Relaxed structures from a DFT study of a Si dangling bond (backed by three C) near the interface of nitrided SiO2 on the polar faces of 4H-SiC

They can include metastable forms and reference structures, such as a clean host or a free molecule. Learned potentials proposed many of the starting structures, and made any amorphous part.

A reaction's end (C83H4N13O62Si122, net moment 1 μB), relaxed in r2SCAN under constraints:
284
Lattice="11.0972 0 0 -0.4268 11.089 0 -0.4669 -0.38 26.8402" pbc="T T T"
C 7.983 0.699 0.537
C 2.025 2.056 0.705
C 6.338 6.512 0.747
C 3.284 7.286 0.686
C 0.206 7.944 0.677
C 10.127 2.936 0.789
N 5.003 1.374 0.916
C 1.213 5.055 0.856
N 8.372 8.783 0.879
N 5.403 9.563 0.858
N 2.447 10.246 0.933
N 10.541 10.967 0.889
N 7.092 3.604 0.963
N 4.191 4.281 0.964
N 9.248 5.82 0.997
Si 7.101 10.004 1.246
Si 9.727 1.132 1.3
Si 6.678 1.899 1.343
Si 5.025 7.85 1.272
Si 1.992 8.548 1.324
Si 10.044 9.285 1.286
Si 1.574 0.321 1.352
Si 3.755 2.585 1.354
Si 0.762 3.328 1.417
Si 8.774 4.132 1.422
Si 5.84 4.773 1.427
Si 2.942 5.512 1.418
Si 8.047 7.073 1.395
Si 4.137 10.755 1.353
Si -0.16 6.246 1.457
C 1.575 0.375 3.241
C 9.681 1.13 3.205
C 6.707 1.853 3.235
C 4.991 7.77 3.189
C 1.99 8.494 3.221
C 10.123 9.236 3.201
C 7.126 10.025 3.177
C 4.139 10.73 3.241
C 3.71 2.588 3.251
C 0.743 3.33 3.284
C 8.829 4.084 3.29
C 5.853 4.825 3.293
C 2.88 5.56 3.286
C -0.122 6.284 3.308
C 7.978 7.053 3.27
Si 8.835 10.483 3.837
Si 6.274 0.137 3.869
Si 3.284 0.866 3.883
Si 0.297 1.601 3.876
Si 8.404 2.349 3.881
Si 5.424 3.086 3.89
Si 2.451 3.825 3.904
Si 10.545 4.558 3.913
Si 7.554 5.325 3.913
Si 4.581 6.06 3.896
Si 1.589 6.783 3.899
Si 9.688 7.535 3.896
Si 6.697 8.294 3.851
Si 3.708 9.003 3.855
Si 0.719 9.735 3.865
C 8.833 10.477 5.745
C 6.273 0.134 5.772
C 3.287 0.87 5.778
C 0.297 1.604 5.769
C 8.409 2.348 5.774
C 5.429 3.09 5.78
C 2.445 3.831 5.788
C 10.546 4.566 5.793
C 7.555 5.321 5.794
C 4.577 6.06 5.784
C 1.585 6.787 5.789
C 9.686 7.534 5.783
C 6.692 8.279 5.761
C 3.708 9 5.763
C 0.724 9.733 5.763
Si 1.578 0.367 6.388
Si 9.687 1.107 6.384
Si 6.704 1.856 6.406
Si 3.725 2.597 6.402
Si 0.733 3.332 6.399
Si 8.831 4.081 6.397
Si 5.849 4.821 6.411
Si 2.873 5.56 6.405
Si -0.131 6.301 6.401
Si 7.976 7.047 6.408
Si 4.992 7.781 6.407
Si 2.005 8.51 6.411
Si 10.115 9.255 6.4
Si 7.126 9.995 6.395
Si 4.138 10.726 6.402
C 1.581 0.363 8.27
C 9.687 1.102 8.264
C 6.703 1.86 8.297
C 3.73 2.601 8.281
C 0.733 3.334 8.28
C 8.825 4.086 8.27
C 5.845 4.819 8.301
C 2.875 5.56 8.286
C -0.136 6.306 8.278
C 7.978 7.043 8.302
C 4.99 7.776 8.3
C 2.003 8.509 8.311
C 10.116 9.258 8.296
C 7.124 9.992 8.291
C 4.137 10.725 8.3
Si -0.12 -0.107 8.925
Si 7.984 0.627 8.925
Si 4.994 1.364 8.93
Si 2.031 2.077 8.88
Si 10.091 2.836 8.859
Si 7.128 3.591 8.927
Si 4.141 4.325 8.939
Si 1.161 5.093 8.883
Si 9.265 5.803 8.923
Si 6.269 6.545 8.935
Si 3.285 7.277 8.947
Si 0.289 8.02 8.942
Si 8.409 8.77 8.93
Si 5.417 9.493 8.936
Si 2.427 10.233 8.944
C 2.041 2.067 10.742
C 10.083 2.834 10.71
C 1.162 5.105 10.745
C -0.113 -0.098 10.833
C 7.985 0.632 10.823
C 4.989 1.365 10.826
C 7.135 3.597 10.822
C 4.143 4.327 10.849
C 9.269 5.799 10.827
C 6.271 6.544 10.832
C 8.411 8.778 10.825
C 5.41 9.484 10.838
C 3.276 7.27 10.855
C 0.276 8.017 10.852
C 2.42 10.228 10.857
Si 0.729 3.333 11.149
Si 9.706 1.143 11.432
Si 6.697 1.873 11.435
Si 8.862 4.063 11.434
Si 7.987 7.046 11.43
Si 7.116 9.998 11.448
Si 1.586 0.394 11.496
Si 3.701 2.599 11.456
Si 5.862 4.822 11.473
Si 2.841 5.54 11.485
Si -0.124 6.276 11.483
Si 4.982 7.751 11.486
Si 1.98 8.495 11.481
Si 10.114 9.28 11.47
Si 4.136 10.726 11.456
C 0.731 3.328 12.874
C 9.721 1.17 13.333
C 6.681 1.886 13.305
C 7.996 7.056 13.294
C 7.106 10.009 13.337
C 4.132 10.713 13.347
C 3.685 2.61 13.367
C 8.897 4.05 13.356
C 5.9 4.833 13.389
C 2.821 5.504 13.426
C -0.132 6.253 13.441
C 4.964 7.723 13.41
C 1.962 8.486 13.367
C 10.107 9.312 13.382
C 1.588 0.416 13.489
Si 6.251 0.162 13.938
Si 0.355 1.838 13.898
Si 8.403 2.358 13.927
Si 2.21 3.736 13.889
Si -0.378 4.383 13.901
Si 7.658 5.331 13.922
Si 3.678 8.984 13.924
Si 8.8 10.553 13.944
Si 3.329 0.888 14.004
Si 5.418 3.129 13.985
Si 9.672 7.583 13.955
Si 6.697 8.261 13.963
Si 4.548 5.964 14.053
Si 1.563 6.734 14.081
Si 0.712 9.745 14.068
C 0.732 3.3 15.196
H 6.712 8.25 15.446
O 7.946 5.456 15.538
O 3.474 8.948 15.547
O 3.632 0.97 15.631
O 8.386 2.189 15.569
O 8.547 10.735 15.581
N 6.295 0.422 15.681
N 5.368 3.108 15.748
O 4.55 5.686 15.696
N 9.497 7.78 15.668
N 0.728 9.433 15.818
N 1.628 6.801 15.862
Si 7.917 0.751 16.197
Si 5.049 1.471 16.291
H 0.716 3.275 16.285
Si 2.125 8.444 16.295
Si 8.98 6.325 16.433
Si 5.009 4.498 16.73
O 10.352 5.45 16.702
Si -0.631 8.781 16.698
H 5.679 9.352 16.893
Si 0.607 6.261 17.177
O 6.127 5.164 17.71
O 0.026 7.691 17.724
O 7.899 0.849 17.777
O 3.913 3.934 17.831
O 8.218 6.776 17.756
O 2.589 8.437 17.822
O 9.749 9.694 17.828
O 4.903 1.519 17.909
Si 6.879 6.331 18.533
O 1.161 5.66 18.601
O 5.955 7.645 18.734
O 0.293 0.646 18.817
Si 3.999 2.595 18.755
O 2.517 1.996 18.978
Si 10.014 10.473 19.216
Si 7.623 0.383 19.292
Si 2.47 8.858 19.363
O 6.039 10.332 19.377
O 2.086 10.428 19.39
Si 1.725 0.743 19.574
O 9.016 -0.224 19.799
Si 5.537 8.823 19.767
O 7.448 5.771 19.93
Si 0.686 6.375 20.021
O 3.945 8.769 20.003
O 7.415 1.742 20.139
O 10.146 6.211 20.116
O 1.431 7.837 20.09
O 4.637 2.814 20.215
O -0.374 9.804 20.552
Si 8.814 5.513 20.757
O 8.945 3.887 20.893
O 1.402 0.868 21.173
O 6.213 8.421 21.173
Si 7.925 2.705 21.35
O 1.199 5.648 21.382
Si 5.133 2.616 21.738
Si 0.205 10.666 21.824
O 6.553 3.382 21.912
O 5.439 1.07 22.147
O 8.568 6.156 22.21
O 7.59 10.41 22.156
O 8.651 1.821 22.501
Si 6.598 9.196 22.52
O 3.985 3.116 22.745
O 10.52 0.021 22.776
O 1.265 9.9 22.785
Si 8.965 0.311 23
Si 1.294 5.778 22.986
O 5.304 9.81 23.262
O 2.345 6.92 23.434
Si 5.275 0.241 23.529
O 1.831 4.369 23.541
Si 7.726 6.609 23.491
O 7.332 8.163 23.478
O 6.395 5.701 23.655
O -0.1 6.121 23.719
O 3.713 0.231 23.857
Si 3.184 3.657 24.03
Si 2.035 10.355 24.145
O 8.611 -0.001 24.567
O 4.588 7.313 24.684
O 6.132 0.875 24.771
O 4.198 4.675 24.773
Si 5.295 5.857 24.819
O 8.634 6.518 24.805
Si 2.991 7.522 24.779
O 2.577 9.058 24.919
O 1.503 0.125 25.114
O 2.646 2.529 25.059
Si 10.128 6.043 25.084
O -0.057 2.149 25.197
O 8.268 2.362 25.338
Si 7.595 0.862 25.505
O 9.988 4.46 25.451
Si 1.421 1.646 25.67
Si 9.733 2.904 25.81
O 2.524 6.701 26.109
O -0.288 7.14 26.107
O 6.13 5.859 26.197
H 0.792 4.68 26.606

A reaction's end (C83H4N13O62Si122, net moment 1 μB), relaxed in HSE06:
284
Lattice="11.0972 0 0 -0.4268 11.089 0 -0.4669 -0.38 26.8402" pbc="T T T"
C 7.993 0.702 0.562
C 2.036 2.061 0.73
C 3.292 7.292 0.704
C 0.209 7.944 0.693
C 10.135 2.939 0.82
C 6.34 6.517 0.765
N 5.011 1.377 0.949
C 1.22 5.059 0.885
N 8.378 8.787 0.91
N 5.41 9.567 0.891
N 10.549 10.97 0.919
N 7.1 3.608 0.994
N 4.199 4.285 0.996
N 9.252 5.824 1.029
N 2.455 10.249 0.963
Si 9.735 1.134 1.328
Si 5.03 7.855 1.304
Si 1.996 8.55 1.347
Si 10.05 9.287 1.314
Si 7.108 10.008 1.276
Si 1.582 0.324 1.378
Si 6.687 1.903 1.371
Si 3.765 2.589 1.384
Si 0.771 3.332 1.444
Si 2.951 5.517 1.444
Si 8.05 7.077 1.421
Si 4.144 10.758 1.385
Si 8.78 4.136 1.452
Si 5.847 4.778 1.455
Si -0.157 6.249 1.484
C 9.688 1.134 3.228
C 4.997 7.774 3.215
C 1.996 8.497 3.242
C 10.13 9.239 3.223
C 7.133 10.03 3.2
C 1.582 0.38 3.264
C 6.715 1.857 3.258
C 3.717 2.592 3.276
C 0.751 3.334 3.308
C 8.836 4.088 3.316
C 5.86 4.83 3.318
C 2.887 5.566 3.309
C -0.116 6.289 3.333
C 7.981 7.058 3.292
C 4.146 10.734 3.268
Si 6.28 0.141 3.892
Si 3.291 0.87 3.905
Si 0.304 1.605 3.897
Si 8.411 2.353 3.902
Si 5.431 3.09 3.91
Si 2.458 3.83 3.925
Si 10.552 4.561 3.934
Si 7.561 5.33 3.934
Si 4.587 6.064 3.918
Si 1.595 6.788 3.919
Si 9.693 7.539 3.916
Si 6.702 8.299 3.872
Si 3.713 9.006 3.876
Si 0.726 9.739 3.884
Si 8.842 10.487 3.857
C 6.279 0.139 5.789
C 3.293 0.875 5.796
C 0.304 1.608 5.785
C 8.415 2.351 5.791
C 5.436 3.095 5.796
C 2.451 3.836 5.805
C 10.553 4.57 5.81
C 7.561 5.326 5.811
C 4.584 6.065 5.801
C 1.591 6.792 5.806
C 9.691 7.539 5.8
C 6.698 8.284 5.777
C 3.714 9.005 5.781
C 0.73 9.737 5.779
C 8.84 10.48 5.761
Si 1.585 0.371 6.402
Si 9.693 1.11 6.397
Si 6.71 1.861 6.42
Si 3.731 2.602 6.415
Si 0.74 3.336 6.412
Si 8.836 4.085 6.409
Si 5.855 4.825 6.425
Si 2.88 5.565 6.419
Si -0.124 6.306 6.413
Si 7.982 7.052 6.422
Si 4.997 7.786 6.422
Si 2.011 8.515 6.426
Si 10.121 9.259 6.414
Si 7.132 10 6.41
Si 4.144 10.73 6.417
C 1.587 0.367 8.28
C 9.693 1.106 8.274
C 6.709 1.865 8.307
C 3.736 2.606 8.292
C 0.74 3.339 8.292
C 8.83 4.091 8.279
C 5.851 4.824 8.312
C 2.882 5.565 8.295
C -0.129 6.312 8.287
C 7.984 7.048 8.313
C 4.995 7.78 8.311
C 2.008 8.514 8.322
C 10.122 9.263 8.306
C 7.13 9.997 8.302
C 4.142 10.729 8.312
Si -0.114 -0.102 8.934
Si 7.989 0.633 8.931
Si 5 1.369 8.938
Si 2.038 2.081 8.886
Si 10.095 2.84 8.863
Si 7.134 3.596 8.934
Si 4.147 4.33 8.948
Si 1.167 5.1 8.888
Si 9.272 5.806 8.929
Si 6.275 6.549 8.943
Si 8.415 8.776 8.937
Si 5.423 9.498 8.945
Si 3.29 7.282 8.955
Si 0.294 8.025 8.951
Si 2.432 10.238 8.954
C 2.048 2.071 10.745
C 10.087 2.84 10.71
C 1.168 5.113 10.748
C -0.107 -0.093 10.837
C 7.991 0.64 10.824
C 4.994 1.369 10.831
C 7.141 3.603 10.827
C 9.277 5.803 10.826
C 6.277 6.548 10.837
C 8.417 8.784 10.829
C 5.416 9.488 10.845
C 4.149 4.332 10.855
C 3.281 7.274 10.859
C 0.281 8.021 10.858
C 2.425 10.232 10.864
Si 0.734 3.339 11.138
Si 9.711 1.149 11.431
Si 6.702 1.878 11.435
Si 8.868 4.068 11.434
Si 7.995 7.051 11.424
Si 7.122 10.005 11.447
Si 1.591 0.399 11.5
Si 3.706 2.604 11.458
Si 5.867 4.826 11.476
Si 2.847 5.545 11.488
Si -0.119 6.28 11.486
Si 4.989 7.755 11.489
Si 1.987 8.498 11.483
Si 10.12 9.285 11.473
Si 4.141 10.729 11.458
C 0.735 3.335 12.862
C 9.729 1.18 13.327
C 6.685 1.892 13.302
C 8.012 7.055 13.283
C 7.114 10.025 13.332
C 4.137 10.715 13.348
C 3.688 2.617 13.365
C 8.905 4.055 13.352
C 5.907 4.837 13.39
C 2.825 5.506 13.425
C -0.128 6.257 13.44
C 4.962 7.722 13.412
C 1.968 8.488 13.368
C 10.112 9.318 13.382
C 1.591 0.422 13.486
Si 6.255 0.17 13.937
Si 0.359 1.846 13.884
Si 8.407 2.364 13.92
Si 2.211 3.74 13.878
Si -0.372 4.387 13.891
Si 7.666 5.336 13.918
Si 6.708 8.265 13.928
Si 3.683 8.987 13.926
Si 8.807 10.566 13.938
Si 3.334 0.893 13.997
Si 5.421 3.133 13.984
Si 9.678 7.588 13.954
Si 4.552 5.963 14.055
Si 1.566 6.735 14.079
Si 0.719 9.747 14.062
C 0.734 3.305 15.175
O 7.952 5.466 15.53
O 3.485 8.94 15.549
O 3.637 0.974 15.62
O 8.384 2.201 15.56
O 8.562 10.766 15.569
N 6.297 0.427 15.675
N 5.368 3.109 15.744
O 4.547 5.676 15.695
N 9.492 7.793 15.668
N 0.738 9.429 15.806
N 1.626 6.798 15.859
Si 7.918 0.765 16.185
Si 5.051 1.474 16.281
H 0.719 3.276 16.263
Si 2.128 8.438 16.284
Si 8.974 6.336 16.431
Si 5.008 4.495 16.731
O 10.346 5.461 16.698
Si -0.616 8.785 16.689
H 6.505 9.23 16.804
H 7.213 9.057 16.943
Si 0.602 6.264 17.173
O 6.124 5.163 17.709
O 8.197 6.782 17.748
O 0.026 7.692 17.714
O 7.895 0.863 17.765
O 3.921 3.929 17.837
O 2.583 8.435 17.813
O 9.793 9.71 17.821
O 4.897 1.517 17.897
Si 6.867 6.329 18.537
O 1.148 5.661 18.6
Si 3.992 2.582 18.748
O 0.259 0.68 18.845
O 5.92 7.621 18.762
O 2.507 1.988 18.952
Si 10.009 10.481 19.22
Si 7.606 0.36 19.264
Si 2.448 8.861 19.349
O 6.013 10.318 19.329
O 2.043 10.424 19.362
Si 1.709 0.75 19.568
Si 5.511 8.824 19.767
O 8.556 10.808 19.765
O 7.452 5.774 19.927
Si 0.678 6.374 20.021
O 3.919 8.786 19.996
O 7.41 1.704 20.136
O 10.142 6.193 20.122
O 1.411 7.84 20.076
O 4.611 2.772 20.22
O -0.383 9.837 20.569
Si 8.811 5.488 20.753
O 8.931 3.861 20.858
O 1.423 0.88 21.17
O 6.184 8.459 21.179
Si 7.912 2.686 21.331
O 1.194 5.67 21.392
Si 5.125 2.601 21.739
Si 0.21 10.698 21.834
O 6.543 3.373 21.877
O 5.444 1.069 22.177
O 8.57 6.096 22.221
O 7.629 10.396 22.166
O 8.629 1.822 22.5
Si 6.618 9.201 22.526
O 10.531 0.072 22.782
O 3.994 3.115 22.754
O 1.263 9.934 22.801
Si 8.971 0.324 23.009
Si 1.296 5.778 22.996
O 5.354 9.824 23.303
O 7.353 8.137 23.444
O 1.843 4.365 23.522
Si 7.738 6.585 23.494
O 2.34 6.915 23.459
Si 5.295 0.244 23.562
O 6.404 5.691 23.687
O -0.088 6.108 23.751
O 3.735 0.215 23.888
Si 3.19 3.66 24.032
Si 2.039 10.364 24.163
O 8.614 0.012 24.573
O 4.586 7.314 24.679
O 6.144 0.887 24.803
O 4.197 4.682 24.776
Si 5.293 5.862 24.835
O 8.647 6.52 24.807
Si 2.992 7.523 24.795
O 2.56 9.054 24.926
O 1.52 0.14 25.136
O 2.648 2.543 25.069
Si 10.134 6.044 25.109
O -0.043 2.164 25.232
O 8.287 2.364 25.368
Si 7.608 0.869 25.528
O 9.991 4.468 25.491
Si 1.435 1.658 25.693
Si 9.745 2.91 25.845
O 2.55 6.718 26.14
O -0.293 7.139 26.14
O 6.103 5.875 26.225
H 0.793 4.684 26.636

A reaction's end (C83H4N13O62Si122, net moment 1 μB), relaxed in HSE06:
284
Lattice="11.0972 0 0 -0.4268 11.089 0 -0.4669 -0.38 26.8402" pbc="T T T"
C 7.993 0.701 0.561
C 2.035 2.061 0.73
C 3.292 7.291 0.705
C 0.208 7.944 0.693
C 10.134 2.939 0.82
C 6.34 6.517 0.765
N 5.011 1.377 0.949
C 1.218 5.059 0.885
N 8.377 8.786 0.91
N 5.409 9.566 0.892
N 10.548 10.969 0.92
N 7.099 3.608 0.994
N 4.198 4.284 0.996
N 9.251 5.823 1.03
N 2.454 10.249 0.964
Si 9.734 1.133 1.328
Si 5.03 7.854 1.305
Si 1.995 8.549 1.348
Si 10.05 9.287 1.314
Si 7.107 10.007 1.276
Si 1.582 0.324 1.378
Si 6.686 1.902 1.371
Si 3.764 2.589 1.384
Si 0.77 3.332 1.444
Si 2.95 5.516 1.444
Si 8.049 7.076 1.421
Si 4.143 10.758 1.385
Si 8.779 4.135 1.452
Si 5.846 4.777 1.455
Si -0.158 6.249 1.485
C 9.687 1.133 3.228
C 4.996 7.773 3.215
C 1.995 8.496 3.243
C 10.129 9.238 3.224
C 7.132 10.029 3.201
C 1.582 0.379 3.264
C 6.714 1.856 3.258
C 3.717 2.591 3.276
C 0.75 3.333 3.308
C 8.835 4.087 3.316
C 5.859 4.829 3.318
C 2.886 5.565 3.309
C -0.117 6.287 3.333
C 7.981 7.057 3.293
C 4.145 10.733 3.268
Si 6.28 0.14 3.892
Si 3.29 0.869 3.905
Si 0.303 1.604 3.897
Si 8.411 2.352 3.902
Si 5.43 3.089 3.911
Si 2.457 3.829 3.925
Si 10.551 4.56 3.934
Si 7.56 5.329 3.934
Si 4.587 6.063 3.918
Si 1.594 6.787 3.92
Si 9.692 7.538 3.917
Si 6.701 8.298 3.873
Si 3.712 9.005 3.877
Si 0.725 9.738 3.884
Si 8.841 10.486 3.857
C 6.279 0.138 5.79
C 3.293 0.873 5.796
C 0.303 1.607 5.786
C 8.415 2.35 5.792
C 5.435 3.093 5.797
C 2.451 3.834 5.806
C 10.552 4.569 5.811
C 7.56 5.325 5.811
C 4.583 6.063 5.802
C 1.59 6.791 5.806
C 9.69 7.537 5.8
C 6.697 8.283 5.778
C 3.713 9.004 5.781
C 0.73 9.736 5.78
C 8.839 10.479 5.761
Si 1.584 0.37 6.402
Si 9.693 1.109 6.397
Si 6.71 1.859 6.421
Si 3.731 2.6 6.415
Si 0.739 3.335 6.413
Si 8.836 4.084 6.41
Si 5.855 4.824 6.426
Si 2.879 5.563 6.419
Si -0.126 6.304 6.414
Si 7.981 7.051 6.422
Si 4.997 7.784 6.422
Si 2.01 8.513 6.426
Si 10.12 9.258 6.415
Si 7.131 9.999 6.41
Si 4.144 10.729 6.417
C 1.587 0.365 8.28
C 9.692 1.104 8.275
C 6.708 1.863 8.308
C 3.736 2.604 8.292
C 0.739 3.337 8.293
C 8.829 4.09 8.28
C 5.85 4.822 8.312
C 2.881 5.563 8.296
C -0.131 6.31 8.288
C 7.983 7.046 8.313
C 4.995 7.778 8.312
C 2.008 8.512 8.322
C 10.121 9.261 8.307
C 7.129 9.995 8.303
C 4.142 10.727 8.312
Si -0.114 -0.104 8.934
Si 7.989 0.63 8.933
Si 4.999 1.367 8.938
Si 2.038 2.079 8.886
Si 10.095 2.839 8.864
Si 7.133 3.594 8.935
Si 4.146 4.328 8.948
Si 1.166 5.098 8.889
Si 9.27 5.806 8.931
Si 6.274 6.548 8.944
Si 8.415 8.774 8.938
Si 5.422 9.496 8.946
Si 3.29 7.28 8.956
Si 0.294 8.023 8.951
Si 2.432 10.236 8.954
C 2.047 2.069 10.745
C 10.086 2.837 10.711
C 1.167 5.111 10.748
C -0.107 -0.095 10.837
C 7.99 0.636 10.827
C 4.994 1.368 10.832
C 7.14 3.6 10.828
C 9.274 5.802 10.831
C 6.277 6.546 10.837
C 8.416 8.782 10.83
C 5.415 9.485 10.844
C 4.149 4.33 10.855
C 3.281 7.272 10.86
C 0.28 8.019 10.858
C 2.424 10.23 10.863
Si 0.734 3.337 11.139
Si 9.711 1.147 11.431
Si 6.701 1.875 11.436
Si 8.868 4.066 11.435
Si 7.993 7.05 11.43
Si 7.121 10.003 11.45
Si 1.591 0.397 11.5
Si 3.706 2.602 11.459
Si 5.867 4.824 11.476
Si 2.846 5.542 11.488
Si -0.119 6.278 11.486
Si 4.987 7.752 11.489
Si 1.986 8.496 11.483
Si 10.119 9.283 11.472
Si 4.141 10.728 11.458
C 0.735 3.332 12.862
C 9.728 1.176 13.328
C 6.684 1.888 13.304
C 8.002 7.061 13.292
C 7.111 10.013 13.335
C 4.137 10.713 13.347
C 3.688 2.615 13.366
C 8.904 4.052 13.352
C 5.907 4.834 13.389
C 2.825 5.504 13.424
C -0.128 6.254 13.439
C 4.968 7.722 13.408
C 1.968 8.485 13.367
C 10.113 9.316 13.381
C 1.592 0.42 13.486
Si 6.255 0.165 13.938
Si 0.359 1.843 13.885
Si 8.407 2.36 13.92
Si 2.211 3.737 13.878
Si -0.372 4.384 13.891
Si 7.667 5.335 13.918
Si 3.684 8.983 13.923
Si 8.805 10.56 13.937
Si 3.335 0.891 13.998
Si 5.422 3.13 13.984
Si 9.678 7.587 13.953
Si 6.701 8.265 13.953
Si 4.553 5.962 14.051
Si 1.566 6.734 14.079
Si 0.72 9.745 14.061
C 0.735 3.302 15.175
H 6.715 8.263 15.437
O 7.96 5.463 15.529
O 3.487 8.937 15.545
O 3.64 0.973 15.621
O 8.386 2.195 15.558
O 8.558 10.755 15.569
N 6.299 0.42 15.678
N 5.372 3.108 15.745
O 4.55 5.675 15.691
N 9.505 7.786 15.666
N 0.74 9.429 15.805
N 1.63 6.797 15.858
Si 7.92 0.759 16.186
Si 5.055 1.471 16.283
H 0.719 3.273 16.263
Si 2.131 8.439 16.281
Si 8.987 6.331 16.428
Si 5.013 4.496 16.729
O 10.357 5.454 16.696
Si -0.613 8.783 16.689
H 6.993 9.235 17.014
Si 0.608 6.263 17.174
O 6.126 5.174 17.705
O 8.215 6.775 17.747
O 0.029 7.689 17.715
O 7.902 0.88 17.765
O 3.927 3.932 17.837
O 2.583 8.438 17.81
O 9.802 9.713 17.82
O 4.901 1.519 17.898
Si 6.877 6.34 18.528
O 1.153 5.663 18.602
Si 3.998 2.585 18.749
O 5.947 7.651 18.728
O 0.269 0.681 18.844
O 2.514 1.991 18.956
Si 10.015 10.485 19.218
Si 7.615 0.373 19.262
Si 2.456 8.862 19.346
O 6.018 10.335 19.325
O 2.054 10.427 19.366
Si 1.717 0.751 19.569
O 8.991 -0.27 19.763
Si 5.523 8.835 19.75
O 7.45 5.791 19.926
Si 0.681 6.379 20.021
O 3.932 8.783 19.982
O 7.416 1.714 20.137
O 10.144 6.202 20.121
O 1.42 7.843 20.076
O 4.618 2.78 20.22
O -0.378 9.838 20.567
Si 8.81 5.499 20.75
O 8.93 3.872 20.856
O 1.427 0.88 21.171
O 6.199 8.464 21.16
Si 7.916 2.695 21.333
O 1.193 5.674 21.393
Si 5.128 2.607 21.739
Si 0.213 10.699 21.832
O 6.546 3.379 21.882
O 5.445 1.074 22.175
O 8.57 6.105 22.219
O 7.628 10.405 22.163
O 8.634 1.829 22.5
Si 6.619 9.205 22.512
O 10.533 0.075 22.778
O 3.995 3.118 22.753
O 1.263 9.933 22.802
Si 8.974 0.329 23.006
Si 1.296 5.78 22.997
O 5.348 9.822 23.284
O 7.35 8.143 23.437
O 1.844 4.368 23.522
Si 7.738 6.592 23.491
O 2.34 6.918 23.46
Si 5.296 0.243 23.555
O 6.404 5.697 23.687
O -0.088 6.109 23.752
O 3.736 0.215 23.885
Si 3.19 3.663 24.031
Si 2.04 10.365 24.163
O 8.618 0.015 24.571
O 4.586 7.316 24.681
O 6.146 0.879 24.798
O 4.198 4.684 24.776
Si 5.294 5.865 24.836
O 8.647 6.528 24.805
Si 2.992 7.526 24.797
O 2.561 9.056 24.927
O 1.52 0.143 25.135
O 2.648 2.546 25.069
Si 10.132 6.046 25.109
O -0.043 2.168 25.232
O 8.285 2.363 25.368
Si 7.609 0.867 25.526
O 9.985 4.47 25.49
Si 1.434 1.661 25.693
Si 9.743 2.912 25.844
O 2.549 6.719 26.141
O -0.294 7.139 26.141
O 6.104 5.876 26.225
H 0.791 4.684 26.636
